Relaxed structures: GaP/GaAs0.375P0.625 on Al0.5Ga0.5P(001)

Each layer is strained to the substrate's lattice, and an alloy is one quasirandom cell.

Bulk GaAs0.375P0.625, strained in its (001) plane (GaAs0.375P0.625), relaxed in r2SCAN+rVV10:
{"group": "Pm", "cell": {"a": 7.706, "b": 7.706, "c": 11.148, "beta": 90.0}, "sites": [["As", "1a", 0.5014, 0, 0.9355], ["As", "1a", 0.5025, 0, 0.4396], ["As", "1a", 0.9977, 0, 0.4396], ["As", "1b", 0.5023, 0.5, 0.4395], ["As", "2c", 0.2482, 0.2521, 0.1854], ["Ga", "1a", 0.2434, 0, 0.8102], ["Ga", "1a", 0.25, 0, 0.3127], ["Ga", "1a", 0.7504, 0, 0.3056], ["Ga", "1a", 0.7561, 0, 0.8085], ["Ga", "1b", 0.2434, 0.5, 0.3172], ["Ga", "1b", 0.2497, 0.5, 0.8143], ["Ga", "1b", 0.7503, 0.5, 0.8127], ["Ga", "1b", 0.7565, 0.5, 0.31], ["Ga", "2c", 0.5008, 0.2503, 0.5701], ["Ga", "2c", 0.5058, 0.2565, 0.0614], ["Ga", "2c", 0.9945, 0.2503, 0.0571], ["Ga", "2c", 0.9989, 0.2563, 0.5659], ["P", "1a", 0.9981, 0, 0.9354], ["P", "1b", 0.5018, 0.5, 0.9353], ["P", "1b", 0.9976, 0.5, 0.4398], ["P", "1b", 0.9984, 0.5, 0.9354], ["P", "2c", 0.248, 0.2519, 0.6896], ["P", "2c", 0.7518, 0.2519, 0.6897], ["P", "2c", 0.7522, 0.252, 0.1852]]}

A superlattice of the two layers (11 As, 48 Ga and 37 P atoms), relaxed in r2SCAN:
96
Lattice="7.706 0 0 0 7.706 0 0 0 32.9879" pbc="T T T"
Ga 3.865 3.856 0.729
Ga 7.692 3.889 0.697
Ga 3.865 7.703 0.729
Ga 7.692 7.67 0.697
P 1.918 3.86 2.052
P 5.787 3.86 2.077
P 1.918 7.699 2.052
P 5.787 7.699 2.077
Ga 1.917 1.927 3.402
Ga 5.788 1.926 3.419
Ga 1.925 5.78 3.417
Ga 5.78 5.78 3.432
P 0.004 1.927 4.773
P 3.849 1.926 4.757
P 0.004 5.78 4.776
P 3.849 5.78 4.773
Ga 0.002 0.001 6.124
Ga 3.851 0.004 6.118
Ga 3.851 3.849 6.118
Ga 0.002 3.852 6.124
P 1.928 0.001 7.473
P 5.778 0.001 7.473
P 1.928 3.852 7.473
P 5.779 3.852 7.473
Ga 1.927 1.927 8.823
Ga 5.78 1.927 8.826
Ga 1.927 5.78 8.822
Ga 5.779 5.78 8.825
P 0.003 1.927 10.175
P 3.85 1.927 10.175
P 0.003 5.78 10.177
P 3.85 5.78 10.175
Ga 0.005 0.002 11.528
Ga 3.848 0 11.525
Ga 0.006 3.851 11.528
Ga 3.848 3.853 11.525
P 1.929 0.002 12.891
P 5.778 0.002 12.867
P 1.929 3.851 12.891
P 5.778 3.851 12.867
Ga 5.771 1.927 14.219
Ga 1.927 5.78 14.243
Ga 5.78 5.78 14.209
Ga 1.934 1.927 14.254
P 3.87 1.927 15.603
P 7.688 1.927 15.578
P 3.871 5.78 15.579
P 7.689 5.78 15.578
Ga 7.662 0.001 16.927
Ga 3.899 3.867 16.945
Ga 7.662 3.852 16.927
Ga 3.899 7.692 16.945
As 1.92 3.863 18.337
P 5.788 3.861 18.339
As 1.92 7.696 18.337
P 5.788 7.698 18.339
Ga 5.782 1.927 19.682
Ga 5.82 5.78 19.716
Ga 1.927 1.927 19.759
Ga 1.884 5.78 19.797
As 3.873 1.927 21.169
As 7.689 1.927 21.167
As 3.87 5.78 21.165
P 7.687 5.78 21.153
Ga 3.86 3.856 22.616
Ga 7.698 3.905 22.563
Ga 3.86 7.703 22.616
Ga 7.698 7.654 22.563
P 1.91 3.868 23.94
P 5.796 3.869 23.942
P 1.91 7.691 23.94
P 5.796 7.69 23.942
Ga 1.876 1.927 25.279
Ga 5.827 1.927 25.262
Ga 1.924 5.78 25.324
Ga 5.783 5.78 25.309
As 3.864 1.927 26.674
P 7.692 1.927 26.67
P 3.866 5.78 26.669
P 7.695 5.78 26.67
Ga 7.665 3.855 28.021
Ga 7.665 7.704 28.021
Ga 3.897 3.905 28.071
Ga 3.897 7.654 28.071
P 5.798 3.87 29.444
P 5.798 7.689 29.444
As 1.911 3.872 29.451
As 1.911 7.687 29.451
Ga 5.782 1.927 30.775
Ga 5.835 5.78 30.834
Ga 1.927 1.927 30.863
Ga 1.867 5.78 30.922
As 3.877 1.927 32.268
As 7.684 1.926 32.267
As 3.873 5.78 32.266
P 7.682 5.779 32.291
